Relaxed structures: V6IrNi

In V6IrNi, one Ir atom in 4 was replaced by Mn, Fe or Cu. All runs used one cell of 32 atoms, in which the atoms and the lattice relaxed.

Mn substituting for Ir in V6IrNi (Pm-3), 1 in 4, relaxed in r2SCAN:
{"group": "Im-3", "cell": {"a": 9.369}, "sites": [["Ir", "6b", 0, 0, 0.5], ["Mn", "2a", 0, 0, 0], ["Ni", "8c", 0.25, 0.25, 0.25], ["V", "24g", 0, 0.1256, 0.2454], ["V", "24g", 0, 0.3737, 0.2502]]}

Mn substituting for Ir in V6IrNi (Pm-3), 1 in 4, relaxed in PBEsol:
{"group": "Im-3", "cell": {"a": 9.316}, "sites": [["Ir", "6b", 0, 0, 0.5], ["Mn", "2a", 0, 0, 0], ["Ni", "8c", 0.25, 0.25, 0.25], ["V", "24g", 0, 0.1254, 0.2454], ["V", "24g", 0, 0.3736, 0.2503]]}

Mn substituting for Ir in V6IrNi (Pm-3), 1 in 4, relaxed in r2SCAN+rVV10:
{"group": "Im-3", "cell": {"a": 9.345}, "sites": [["Ir", "6b", 0, 0, 0.5], ["Mn", "2a", 0, 0, 0], ["Ni", "8c", 0.25, 0.25, 0.25], ["V", "24g", 0, 0.1256, 0.2454], ["V", "24g", 0, 0.3736, 0.2502]]}

Mn substituting for Ir in V6IrNi (Pm-3), 1 in 4, relaxed in HSE06:
{"group": "Im-3", "cell": {"a": 9.324}, "sites": [["Ir", "6b", 0, 0, 0.5], ["Mn", "2a", 0, 0, 0], ["Ni", "8c", 0.25, 0.25, 0.25], ["V", "24g", 0, 0.1263, 0.2444], ["V", "24g", 0, 0.3737, 0.25]]}

Fe substituting for Ir in V6IrNi (Pm-3), 1 in 4, relaxed in r2SCAN:
{"group": "Im-3", "cell": {"a": 9.364}, "sites": [["Fe", "2a", 0, 0, 0], ["Ir", "6b", 0, 0, 0.5], ["Ni", "8c", 0.25, 0.25, 0.25], ["V", "24g", 0, 0.1253, 0.2455], ["V", "24g", 0, 0.3733, 0.25]]}

Fe substituting for Ir in V6IrNi (Pm-3), 1 in 4, relaxed in PBEsol:
{"group": "Im-3", "cell": {"a": 9.311}, "sites": [["Fe", "2a", 0, 0, 0], ["Ir", "6b", 0, 0, 0.5], ["Ni", "8c", 0.25, 0.25, 0.25], ["V", "24g", 0, 0.1252, 0.2455], ["V", "24g", 0, 0.3732, 0.25]]}

Fe substituting for Ir in V6IrNi (Pm-3), 1 in 4, relaxed in r2SCAN+rVV10:
{"group": "Im-3", "cell": {"a": 9.339}, "sites": [["Fe", "2a", 0, 0, 0], ["Ir", "6b", 0, 0, 0.5], ["Ni", "8c", 0.25, 0.25, 0.25], ["V", "24g", 0, 0.1253, 0.2455], ["V", "24g", 0, 0.3732, 0.25]]}

Fe substituting for Ir in V6IrNi (Pm-3), 1 in 4, relaxed in HSE06:
{"group": "Im-3", "cell": {"a": 9.317}, "sites": [["Fe", "2a", 0, 0, 0], ["Ir", "6b", 0, 0, 0.5], ["Ni", "8c", 0.25, 0.25, 0.25], ["V", "24g", 0, 0.126, 0.2449], ["V", "24g", 0, 0.373, 0.2498]]}

Cu substituting for Ir in V6IrNi (Pm-3), 1 in 4, relaxed in r2SCAN:
{"group": "Im-3", "cell": {"a": 9.382}, "sites": [["Cu", "2a", 0, 0, 0], ["Ir", "6b", 0, 0, 0.5], ["Ni", "8c", 0.25, 0.25, 0.25], ["V", "24g", 0, 0.1263, 0.249], ["V", "24g", 0, 0.3732, 0.2504]]}

Cu substituting for Ir in V6IrNi (Pm-3), 1 in 4, relaxed in PBEsol:
{"group": "Im-3", "cell": {"a": 9.328}, "sites": [["Cu", "2a", 0, 0, 0], ["Ir", "6b", 0, 0, 0.5], ["Ni", "8c", 0.25, 0.25, 0.25], ["V", "24g", 0, 0.1263, 0.249], ["V", "24g", 0, 0.3732, 0.2504]]}

Cu substituting for Ir in V6IrNi (Pm-3), 1 in 4, relaxed in r2SCAN+rVV10:
{"group": "Im-3", "cell": {"a": 9.357}, "sites": [["Cu", "2a", 0, 0, 0], ["Ir", "6b", 0, 0, 0.5], ["Ni", "8c", 0.25, 0.25, 0.25], ["V", "24g", 0, 0.1263, 0.2488], ["V", "24g", 0, 0.3732, 0.2504]]}

Cu substituting for Ir in V6IrNi (Pm-3), 1 in 4, relaxed in HSE06:
{"group": "Im-3", "cell": {"a": 9.34}, "sites": [["Cu", "2a", 0, 0, 0], ["Ir", "6b", 0, 0, 0.5], ["Ni", "8c", 0.25, 0.25, 0.25], ["V", "24g", 0, 0.1268, 0.2491], ["V", "24g", 0, 0.3727, 0.2502]]}
